Relaxed surfaces of Li2MgGeTe4 (I-42m)

Miller indices refer to the conventional cell with roughly a = 6.2 Å, c = 12.5 Å. A slab's termination, or an adsorbate's site, needn't be the most stable one. Unless it was free, the lattice is the bulk crystal's, which may come from another functional.

A (101) slab (6 Ge, 12 Li, 6 Mg and 24 Te atoms), relaxed in r2SCAN+rVV10:
48
Lattice="6.2296 0 0 0 13.9964 0 0 0 31.0556" pbc="T T F"
Te 1.793 12.033 7.807
Te 5.216 4.018 8.091
Li 2.687 4.866 8.499
Li 0.394 9.783 8.641
Te 1.389 7.272 8.936
Te 4.375 1.186 9.248
Mg 6.115 13.017 9.481
Ge 3.152 12.83 9.88
Ge 0.013 5.361 10.052
Te 4.644 10.59 10.432
Te 1.727 3.531 10.753
Li 3.045 8.279 10.902
Li 6.132 1.673 11.373
Te 4.756 6.417 11.917
Te 1.439 13.341 11.903
Mg 6.182 11.081 12.731
Mg 3.175 4.347 12.955
Te 1.73 9.016 13.306
Te 4.746 2.135 13.673
Li 0.058 7.016 14.026
Li 2.944 0.116 14.133
Te 4.496 11.927 14.787
Te 1.436 4.934 15.095
Ge 3.101 9.815 15.371
Ge 6.216 2.862 15.684
Te 4.551 7.742 15.961
Te 1.381 0.75 16.269
Li 6.059 12.56 16.922
Li 3.173 5.66 17.03
Te 1.631 10.542 17.382
Te 4.845 3.66 17.75
Mg 0.06 8.33 18.101
Mg 3.067 1.596 18.325
Te 1.641 6.26 19.138
Te 4.554 13.332 19.153
Li 3.018 11.004 19.683
Li 6.16 4.397 20.154
Te 4.842 9.146 20.303
Te 1.53 2.086 20.624
Ge 3.128 7.315 21.003
Ge 0.037 13.843 21.176
Mg 3 13.656 21.574
Te 1.26 11.491 21.808
Te 4.503 5.404 22.12
Li 3.508 2.894 22.414
Li 5.802 7.81 22.556
Te 2.101 8.658 22.964
Te 4.908 0.643 23.248

A (116) slab (6 Ge, 12 Li, 6 Mg and 24 Te atoms), relaxed in r2SCAN+rVV10 with the first 20 atoms held:
48
Lattice="8.81 0 0 0 14.6256 0 0 0 27.5322" pbc="T T F"
Te 4.405 10.79 12.282
Te 2.064 3.361 12.36
Te 6.746 3.361 12.36
Te 0 10.539 12.401
Li 2.202 6.018 12.822
Li 6.607 6.018 12.822
Mg 0 13.331 12.822
Ge 4.405 13.331 12.822
Te 0 6.81 14.169
Te 2.341 14.006 14.247
Te 6.469 14.006 14.247
Te 4.405 6.559 14.288
Li 2.202 2.038 14.71
Li 6.607 2.038 14.71
Ge 0 9.351 14.71
Mg 4.405 9.351 14.71
Te 4.405 2.83 16.057
Te 2.064 10.026 16.135
Te 6.746 10.026 16.135
Te 0 2.579 16.176
Te 4.403 3.372 8.501
Te 0.005 3.455 8.598
Ge 4.407 6.149 8.576
Li 6.59 1.639 9.046
Li 2.218 1.624 9.06
Mg 0.007 6.004 9.648
Te 8.795 0.049 10.348
Te 2.416 7.095 10.26
Te 6.403 7.087 10.262
Te 4.39 14.462 10.484
Ge 8.809 2.531 11.014
Mg 4.404 2.536 11.095
Li 2.242 9.654 11.123
Li 6.566 9.628 11.156
Li 6.273 12.691 16.507
Mg 0 5.373 16.617
Ge 4.418 5.374 16.615
Li 2.032 12.762 16.651
Te 6.453 6.302 17.95
Te 8.481 13.254 17.851
Li 2.124 8.297 18.116
Te 2.357 5.686 18.209
Ge 0.045 1.081 18.314
Mg 4.939 1.412 18.374
Te 3.758 13.56 18.745
Li 6.8 4.345 19.645
Te 2.33 1.088 19.734
Te 7.093 1.793 20.108

A (001) slab (2 Ge, 4 Li, 2 Mg and 8 Te atoms), relaxed in r2SCAN+rVV10:
16
Lattice="6.2296 0 0 0 6.2296 0 0 0 26.8537" pbc="T T F"
Li 0 3.115 7.905
Te 1.853 1.489 8.687
Te 4.377 4.74 8.687
Mg 0 0 10.274
Ge 3.115 3.115 10.285
Te 4.61 1.688 11.867
Te 1.619 4.542 11.867
Li 3.115 0 13.356
Li 0 3.115 13.498
Te 1.496 1.427 14.987
Te 4.734 4.803 14.987
Ge 0 0 16.569
Mg 3.115 3.115 16.579
Te 4.967 1.626 18.166
Te 1.262 4.604 18.166
Li 3.115 0 18.948

A (211) slab (4 Ge, 8 Li, 4 Mg and 16 Te atoms), relaxed in r2SCAN+rVV10 with the first 12 atoms held:
32
Lattice="7.6601 0 0 0.0607 11.6743 0 0 0 26.0918" pbc="T T F"
Te 3.837 1.719 10.982
Li 1.297 2.506 11.453
Te 2.538 9.289 11.838
Ge 0.061 10.012 12.133
Te 1.304 4.951 12.599
Li 6.424 5.844 12.813
Te 0.104 0.741 13.112
Mg 5.127 1.675 13.493
Te 6.431 8.394 13.702
Li 3.891 9.181 14.172
Te 5.071 4.289 14.558
Ge 2.594 5.013 14.852
Te 4.306 3.145 6.953
Li 1.734 3.673 7.036
Te 0.799 5.769 8.517
Li 6.438 7.507 9.099
Te 7.614 3.208 9.207
Ge 4.925 3.49 9.352
Te 6.787 10.105 9.74
Li 4.22 10.83 10.218
Te 4.902 5.853 10.486
Mg 2.301 6.697 10.774
Te 4.06 11.659 15.352
Li 1.285 0.716 15.572
Mg 0.535 8.772 15.821
Te 2.868 7.307 16.022
Te 1.35 3.424 16.468
Mg 3.843 2.334 16.798
Li 6.459 4.034 17.063
Te 0.407 10.819 17.539
Ge 5.451 11.279 17.922
Te 5.587 2.182 18.795

A (323) slab (7 Ge, 14 Li, 7 Mg and 28 Te atoms), relaxed in r2SCAN+rVV10 with the first 21 atoms held:
56
Lattice="11.6744 0 0 -5.066 13.0475 0 0 0 25.167" pbc="T T F"
Te 4.276 3.91 10.582
Li 0.811 7.786 10.752
Te -0.068 5.253 11.074
Mg -3.364 9.175 11.152
Te 7.39 6.513 11.33
Te 3.361 7.978 11.62
Li 4.135 10.564 11.551
Ge -0.04 11.953 11.95
Te -0.751 9.466 12.179
Li 0.851 0.295 12.349
Mg 8.35 1.684 12.748
Te 6.58 10.809 12.671
Te 2.364 12.068 12.927
Li 4.175 3.073 13.147
Te 3.401 0.486 13.217
Ge 0 4.462 13.547
Te -0.711 1.974 13.775
Li 7.499 5.85 13.946
Te 6.62 3.317 14.267
Mg 3.324 7.239 14.345
Te 2.404 4.577 14.523
Te 9.435 5.74 7.136
Te 4.565 6.919 7.819
Ge -1.402 7.906 7.847
Li 5.846 9.245 7.815
Te 1.17 8.048 7.962
Ge 10.043 0.946 8.36
Te -3.19 9.727 8.376
Li -2.465 12.286 8.66
Mg 1.933 10.579 8.83
Te 4.526 11.344 8.949
Li 6 2.188 9.394
Te 0.091 12.596 9.425
Te 0.796 0.924 9.655
Li 9.109 4.993 9.801
Mg 1.656 3.456 10.014
Te 8.526 2.371 10.085
Ge 4.96 6.445 10.268
Te -1.505 6.11 14.834
Li -0.213 8.656 14.844
Ge 6.926 9.813 15.091
Te 5.992 7.407 15.501
Mg 9.1 3.731 15.562
Li 2.246 11.34 15.642
Mg -1.83 12.366 15.825
Te -2.412 9.682 16.148
Te 2.095 8.729 16.268
Li 10.408 1.09 16.432
Li 2.264 2.833 16.642
Ge 6.23 2.4 16.827
Te 5.656 11.418 16.799
Te 0.556 12.97 17.126
Li 4.005 7.02 17.399
Te 1.094 0.155 17.529
Te 4.476 3.962 17.822
Te 8.593 2.594 17.931

A (215) slab (12 Ge, 24 Li, 12 Mg and 48 Te atoms), relaxed in r2SCAN+rVV10 with the first 38 atoms held:
96
Lattice="13.9298 0 0 0 18.7385 0 0 0 25.7707" pbc="T T F"
Li 5.572 1.011 10.887
Li 12.537 10.38 10.887
Te 5.007 3.638 11.157
Te 11.972 13.007 11.157
Mg 11.144 6.213 11.353
Mg 4.179 15.582 11.353
Te 10.403 8.919 11.666
Te 3.439 18.288 11.666
Li 9.751 2.046 11.819
Li 2.786 11.415 11.819
Te 8.923 4.608 12.03
Te 1.958 13.977 12.03
Ge 1.393 7.249 12.284
Ge 8.358 16.618 12.284
Te 7.705 0.389 12.422
Te 0.74 9.759 12.422
Li 0 3.082 12.75
Li 6.965 12.451 12.75
Te 13.365 5.709 13.02
Te 6.4 15.078 13.02
Mg 5.572 8.284 13.216
Mg 12.537 17.653 13.216
Te 11.796 1.621 13.53
Te 4.831 10.99 13.53
Li 4.179 4.117 13.682
Li 11.144 13.486 13.682
Te 3.351 6.679 13.893
Te 10.316 16.048 13.893
Ge 9.751 9.32 14.148
Ge 2.786 18.689 14.148
Te 2.133 2.46 14.285
Te 9.098 11.83 14.285
Li 8.358 5.153 14.614
Li 1.393 14.522 14.614
Te 7.793 7.78 14.884
Te 0.828 17.149 14.884
Mg 6.965 0.986 15.08
Mg 0 10.355 15.08
Te 7.392 4.855 7.933
Te 0.427 14.224 7.933
Ge 12.525 3.152 8.123
Ge 5.561 12.521 8.123
Te 5.511 0.533 8.203
Te 12.476 9.902 8.203
Mg 7.638 2.07 8.291
Mg 0.673 11.439 8.291
Li 13.61 7.596 8.546
Li 6.645 16.965 8.546
Te 11.768 5.678 8.698
Te 4.803 15.047 8.698
Te 10.342 1.628 9.077
Te 3.377 10.997 9.077
Li 9.668 4.253 9.264
Li 4.109 8.441 9.268
Li 2.703 13.622 9.264
Li 11.074 17.81 9.268
Te 2.023 6.812 9.794
Li 8.481 9.348 9.821
Te 8.988 16.181 9.794
Li 1.516 18.718 9.821
Te 0.406 2.422 10.09
Mg 2.514 4.113 10.08
Te 7.371 11.791 10.09
Mg 9.479 13.482 10.08
Ge 6.901 5.246 10.403
Ge 13.866 14.615 10.403
Te 6.349 7.773 10.589
Te 13.313 17.142 10.589
Te 6.151 3.776 15.415
Li 12.318 6.433 15.403
Te 13.116 13.146 15.415
Li 5.353 15.802 15.403
Te 11.589 8.99 15.95
Te 4.624 18.359 15.95
Ge 11.078 2.179 15.994
Ge 4.113 11.548 15.994
Te 10.5 4.647 16.182
Te 3.535 14.016 16.182
Te 2.389 5.604 16.642
Te 9.354 14.973 16.642
Mg 1.296 2.712 16.834
Mg 8.261 12.081 16.834
Te 9.115 0.713 16.857
Te 2.15 10.083 16.857
Li 6.861 8.564 17.251
Li 13.826 17.934 17.251
Ge 4.802 4.773 17.366
Ge 11.767 14.142 17.366
Te 12.903 1.703 17.827
Te 5.938 11.072 17.827
Li 3.51 7.963 17.898
Li 10.475 17.333 17.898
Te 5.754 6.629 18.777
Te 12.719 15.998 18.777
Te 3.002 3.59 18.862
Te 9.967 12.959 18.862

A (110) slab (6 Ge, 12 Li, 6 Mg and 24 Te atoms), relaxed in r2SCAN+rVV10 with the first 22 atoms held:
48
Lattice="7.6601 0 0 -2.4724 14.4151 0 0 0 27.535" pbc="T T F"
Te 1.29 0.907 11.565
Te 3.884 8.114 11.565
Li 3.83 0 11.704
Li 1.297 3.604 11.704
Li -1.236 7.208 11.704
Li 3.891 10.811 11.704
Te 6.417 4.511 11.843
Te 1.351 11.718 11.843
Mg 0 0 13.906
Te 5.023 1.009 13.906
Ge 5.127 3.604 13.906
Te 2.65 4.385 13.906
Mg 2.594 7.208 13.906
Te -0.043 8.216 13.906
Ge 0.061 10.811 13.906
Te 5.244 11.593 13.906
Te 6.417 4.511 15.97
Te 1.351 11.718 15.97
Li 3.83 0 16.109
Li 1.297 3.604 16.109
Li -1.236 7.208 16.109
Li 3.891 10.811 16.109
Te 0.816 11.234 6.939
Li -0.829 9.03 7.121
Te 1.02 0.756 7.273
Te 4.026 7.986 7.313
Li 1.292 3.359 7.512
Li 3.321 10.636 7.517
Li 0.905 13.8 7.49
Te 5.111 0.688 9.349
Te 2.493 4.682 9.442
Ge 2.716 7.347 9.393
Te 0.143 7.844 9.405
Mg 0.066 10.766 9.507
Te 5.019 11.783 9.468
Ge 5.182 14.378 9.473
Mg 4.756 3.296 10.055
Te 3.963 8.157 15.986
Te 1.243 0.912 16.254
Mg -0.367 10.337 17.741
Mg 4.804 3.318 17.826
Ge 4.862 13.857 17.778
Ge 2.751 7.315 18.127
Te 5.179 0.656 18.521
Te 2.564 4.71 18.503
Te 0.203 7.791 18.521
Te 4.787 11.079 18.755
Te 4.361 8.414 19.86

A (113) slab (7 Ge, 14 Li, 7 Mg and 28 Te atoms), relaxed in r2SCAN+rVV10 with the first 24 atoms held:
56
Lattice="8.81 0 0 4.405 18.2134 0 0 0 25.316" pbc="T T F"
Te 6.469 16.103 10.578
Te 11.151 16.103 10.578
Mg 4.405 4.313 10.949
Ge 8.81 4.313 10.949
Te 8.81 1.73 11.225
Te 4.405 1.528 11.416
Li 2.202 8.067 11.707
Li 6.607 8.067 11.707
Te 2.064 5.398 12.093
Te 6.746 5.398 12.093
Mg 4.405 11.821 12.465
Ge 8.81 11.821 12.465
Te 8.81 9.239 12.741
Te 4.405 9.037 12.932
Li 6.607 15.576 13.223
Li 11.012 15.576 13.223
Te 6.746 12.906 13.609
Te 10.874 12.906 13.609
Ge 4.405 1.116 13.98
Mg 8.81 1.116 13.98
Te 8.81 16.747 14.256
Te 4.405 16.546 14.447
Li 2.202 4.871 14.738
Li 6.607 4.871 14.738
Ge 4.455 7.214 7.426
Te 4.29 4.635 8.204
Te 8.835 4.522 8.384
Mg 9.099 7.249 8.562
Te 6.614 8.377 8.844
Te 2.609 8.508 8.98
Li 11.157 11.145 8.967
Li 6.5 11.031 9.115
Ge 4.41 15.085 9.067
Li 6.504 5.688 9.23
Te 4.429 12.486 9.781
Te 8.827 12.167 9.878
Mg 8.811 14.881 10.157
Li 2.196 0.529 10.316
Li 6.614 0.527 10.313
Te 2.373 2.133 15.219
Te 6.492 2.171 15.192
Mg 8.845 8.548 15.532
Ge 4.441 8.582 15.53
Te 4.416 6.05 16.017
Te 8.792 5.872 16.136
Li 3.055 12.06 16.068
Li 6.99 12.073 16.15
Te 6.48 9.527 16.833
Te 2.399 9.573 16.792
Ge 4.173 16.295 17.018
Mg 8.182 16.535 16.959
Li 7.326 0.904 17.541
Te 4.774 13.861 17.8
Te 5.858 18.008 17.944
Te 7.525 14.004 17.971
Te 10.743 16.688 18.282

A (113) slab (7 Ge, 14 Li, 7 Mg and 28 Te atoms), relaxed in r2SCAN+rVV10 with the first 24 atoms held:
56
Lattice="8.81 0 0 4.405 18.2134 0 0 0 25.316" pbc="T T F"
Te 6.469 16.103 10.578
Te 11.151 16.103 10.578
Mg 4.405 4.313 10.949
Ge 8.81 4.313 10.949
Te 8.81 1.73 11.225
Te 4.405 1.528 11.416
Li 2.202 8.067 11.707
Li 6.607 8.067 11.707
Te 2.064 5.398 12.093
Te 6.746 5.398 12.093
Mg 4.405 11.821 12.465
Ge 8.81 11.821 12.465
Te 8.81 9.239 12.741
Te 4.405 9.037 12.932
Li 6.607 15.576 13.223
Li 11.012 15.576 13.223
Te 6.746 12.906 13.609
Te 10.874 12.906 13.609
Ge 4.405 1.116 13.98
Mg 8.81 1.116 13.98
Te 8.81 16.747 14.256
Te 4.405 16.546 14.447
Li 2.202 4.871 14.738
Li 6.607 4.871 14.738
Ge 4.447 7.217 7.45
Te 4.272 4.65 8.212
Te 8.837 4.521 8.386
Mg 9.1 7.244 8.565
Te 6.613 8.376 8.849
Te 2.603 8.522 8.982
Li 11.15 11.158 8.954
Li 6.498 11.031 9.11
Ge 4.411 15.085 9.073
Li 6.508 5.672 9.215
Te 4.427 12.487 9.778
Te 8.822 12.171 9.876
Mg 8.811 14.881 10.152
Li 2.195 0.531 10.318
Li 6.615 0.53 10.313
Te 2.373 2.14 15.206
Te 6.492 2.17 15.19
Ge 4.442 8.563 15.525
Mg 8.851 8.624 15.534
Te 8.805 5.909 15.858
Te 4.411 6.031 15.92
Li 3.075 12.049 16.058
Li 6.972 12.065 16.15
Te 6.474 9.522 16.839
Te 2.41 9.574 16.802
Ge 4.18 16.291 17.021
Mg 8.184 16.537 16.961
Li 7.333 0.894 17.527
Te 4.782 13.849 17.793
Te 7.528 13.995 17.964
Te 5.865 17.993 17.959
Te 10.748 16.69 18.28

A (105) slab (5 Ge, 10 Li, 5 Mg and 20 Te atoms), relaxed in r2SCAN+rVV10 with the first 17 atoms held:
40
Lattice="6.2296 0 0 -3.1148 16.7876 0 0 0 27.4473" pbc="T T F"
Te -1.656 11.405 11.474
Li 0 6.399 11.811
Te 4.77 1.574 12.075
Ge 3.115 13.348 12.392
Te 1.656 8.333 12.71
Li 3.115 3.509 12.974
Te -1.656 15.29 13.311
Mg 0 10.458 13.555
Te 4.574 5.626 13.8
Li 0 0.619 14.137
Te 1.656 12.583 14.4
Ge 3.115 7.568 14.718
Te 1.656 2.554 15.036
Li 0 14.517 15.299
Te -1.656 9.511 15.636
Mg 0 4.679 15.881
Te 1.459 16.634 16.125
Te 5.008 3.161 8.056
Te 1.53 0.316 9.109
Mg 3.916 5.338 9.428
Te -1.01 7.631 9.586
Li 3.201 2.27 9.809
Li 0.05 12.443 9.774
Ge 0.137 2.268 10.038
Te 1.898 14.244 10.283
Li 3.377 9.011 10.779
Te 1.592 4.306 10.927
Mg 0.023 16.141 11.217
Li 2.989 11.457 16.56
Te 1.797 6.708 16.781
Ge 3.14 1.818 17.051
Te -1.504 13.492 17.315
Li 0.195 8.776 17.367
Te 4.425 3.887 17.936
Mg 3.22 15.785 18.173
Te 1.461 10.743 18.779
Ge 0.499 13.02 18.807
Te 1.933 0.879 19.157
Li 0.021 2.651 19.329
Te 1.614 14.695 20.241

A (215) slab (6 Ge, 12 Li, 6 Mg and 24 Te atoms), relaxed in r2SCAN+rVV10 with the first 18 atoms held:
48
Lattice="11.6744 0 0 -3.364 11.1793 0 0 0 25.1719" pbc="T T F"
Te -2.404 9.652 10.558
Li 2.513 5.075 10.887
Te 0.068 6.189 11.157
Mg 5.026 1.471 11.353
Te 2.413 2.491 11.666
Li 4.175 9.046 11.819
Te 1.625 9.91 12.03
Ge 6.688 5.442 12.284
Te 4.284 6.416 12.422
Li 9.201 1.839 12.75
Te 6.756 2.953 13.02
Mg 8.35 9.414 13.216
Te 5.737 10.434 13.53
Li -0.811 5.81 13.682
Te 8.313 6.674 13.893
Ge 1.702 2.206 14.148
Te -0.702 3.18 14.285
Li 0.851 9.782 14.614
Te 1.659 2.913 7.634
Li 3.497 0.658 7.669
Te 0.352 8.846 7.855
Ge 8.311 0.546 8.133
Te 3.417 4.968 8.301
Mg 2.789 7.683 8.276
Li 5.892 4.024 8.374
Te 5.836 1.451 8.718
Te 4.927 9.168 9.131
Li 7.434 8.236 9.2
Li 0.863 1.26 9.826
Te 7.512 5.614 9.78
Mg 9.977 4.356 10.012
Te 9.873 1.631 10.147
Ge -0.037 8.691 10.403
Te -1.602 10.873 14.864
Mg 3.256 6.104 15.053
Li 5.781 2.926 15.532
Te 0.683 7.102 15.521
Te 3.129 3.4 15.94
Te 6.145 0.152 16.047
Mg 8.79 1.907 16.046
Ge 4.953 9.914 16.007
Li 7.007 6.243 16.195
Ge -0.026 4.83 16.708
Te 4.765 7.52 16.924
Li -2.761 10.829 17.224
Te 7.559 3.83 17.632
Te 9.356 5.951 17.586
Te 6.381 11.17 17.776

A (111) slab (10 Ge, 20 Li, 10 Mg and 40 Te atoms), relaxed in r2SCAN+rVV10 with the first 28 atoms held:
80
Lattice="13.9964 0 0 5.5454 16.7246 0 0 0 24.7095" pbc="T T F"
Te 0.675 1.95 10.8
Te 2.149 6.395 10.8
Te 3.448 10.312 10.8
Te 4.922 14.757 10.8
Li 9.804 3.71 11.316
Li 11.191 7.892 11.316
Li 12.577 12.073 11.316
Li 13.963 16.254 11.316
Te 10.548 1.143 11.701
Te 13.321 9.506 11.701
Te 11.847 5.353 11.963
Te 14.62 13.716 11.963
Ge 5.612 2.78 12.355
Mg 6.998 6.961 12.355
Ge 8.385 11.142 12.355
Mg 9.771 15.324 12.355
Te 6.375 0.353 12.878
Te 7.674 4.271 12.878
Te 9.147 8.715 12.878
Te 10.446 12.633 12.878
Li 1.42 1.85 13.394
Li 2.806 6.031 13.394
Li 4.192 10.212 13.394
Li 5.579 14.393 13.394
Te 3.55 3.464 13.779
Te 6.323 11.826 13.779
Te 4.849 7.674 14.041
Te 7.622 16.036 14.041
Li 14.327 12.005 7.33
Te 16.711 12.992 7.413
Te 14.105 5.757 7.52
Li 15.818 15.488 7.539
Te 14.395 8.474 7.833
Ge 11.094 14.791 7.807
Te 11.751 1.148 7.897
Te 9.812 3.674 8.477
Te 10.655 7.753 8.511
Te 11.999 12.319 8.624
Te 13.363 16.059 8.642
Ge 8.742 6.119 8.86
Mg 10.098 10.432 8.91
Mg 7.635 1.993 8.962
Li 5.581 9.718 9.265
Li 7.036 14.006 9.304
Li 4.257 5.522 9.35
Li 2.958 1.257 9.477
Te 6.425 7.132 9.578
Te 9.219 15.457 9.647
Te 5.133 2.957 9.779
Te 7.685 11.356 9.831
Mg 13.952 4.722 10.147
Mg 16.711 13.021 10.091
Ge 12.576 0.485 10.248
Ge 15.363 8.776 10.267
Ge 12.629 5.087 14.383
Ge 15.395 13.443 14.374
Mg 10.888 1.004 14.58
Mg 13.674 9.391 14.587
Te 13.311 2.659 15.086
Te 14.627 6.621 15.091
Te 16.089 11.017 15.096
Te 17.399 14.979 15.093
Mg 5.932 2.644 15.525
Li 8.669 4.282 15.545
Mg 8.713 11.053 15.523
Li 12.707 16.46 15.545
Li 9.934 8.104 15.551
Li 11.437 12.646 15.55
Te 10.841 5.681 16.123
Ge 6.23 7.215 16.128
Te 13.614 14.039 16.128
Ge 8.984 15.584 16.135
Te 8.686 1.756 16.194
Te 11.459 10.116 16.196
Li 13.358 4.843 17.008
Li 16.129 13.206 17.002
Te 4.95 0.519 17.199
Te 6.431 4.973 17.177
Te 7.729 8.89 17.182
Te 9.196 13.348 17.196

A (321) slab (6 Ge, 12 Li, 6 Mg and 24 Te atoms), relaxed in r2SCAN+rVV10 with the first 19 atoms held:
48
Lattice="7.6601 0 0 2.6546 18.5495 0 0 0 24.2392" pbc="T T F"
Te 3.837 2.13 10.233
Ge 7.721 10.502 10.155
Li 1.297 2.978 10.583
Te 7.824 13.023 10.772
Mg 5.188 14.003 11.011
Te 1.304 5.564 11.359
Li 6.424 6.478 11.439
Te 5.131 16.744 11.681
Te 6.431 9.131 11.944
Ge 2.655 17.503 11.867
Li 3.891 9.979 12.295
Te 7.764 1.475 12.483
Mg 5.127 2.455 12.723
Te 3.898 12.566 13.07
Li 9.018 13.48 13.151
Te 5.071 5.196 13.393
Ge 2.594 5.955 13.578
Te 9.024 16.132 13.656
Li 6.485 16.98 14.006
Te 4.994 16.649 7.449
Li 6.397 7.778 7.589
Te 6.756 10.386 7.781
Te 7.716 2.698 8.099
Ge 5.031 3.225 8.066
Li 4.3 11.443 8.152
Mg 0.413 0.024 8.286
Te 4.015 14.232 8.454
Li 9.079 14.557 8.946
Te 5.319 5.88 8.983
Li 6.314 18.063 9.625
Te 8.88 17.116 9.731
Te 2.612 9.836 9.829
Mg 3.064 7.06 9.892
Te 2.63 8.506 14.132
Mg 7.728 9.685 14.365
Te 4.033 1.007 14.889
Li 1.482 2.09 14.99
Te 7.946 12.311 15.206
Ge 5.431 12.841 15.186
Te 1.352 4.845 15.528
Li 6.555 6.073 15.475
Mg 3.08 16.688 15.701
Ge 5.953 2.172 16.25
Te 5.366 15.224 16.213
Li 3.746 8.451 16.501
Te 6.442 8.897 16.793
Te 0.156 0.533 17
Te 4.666 11.036 17.047
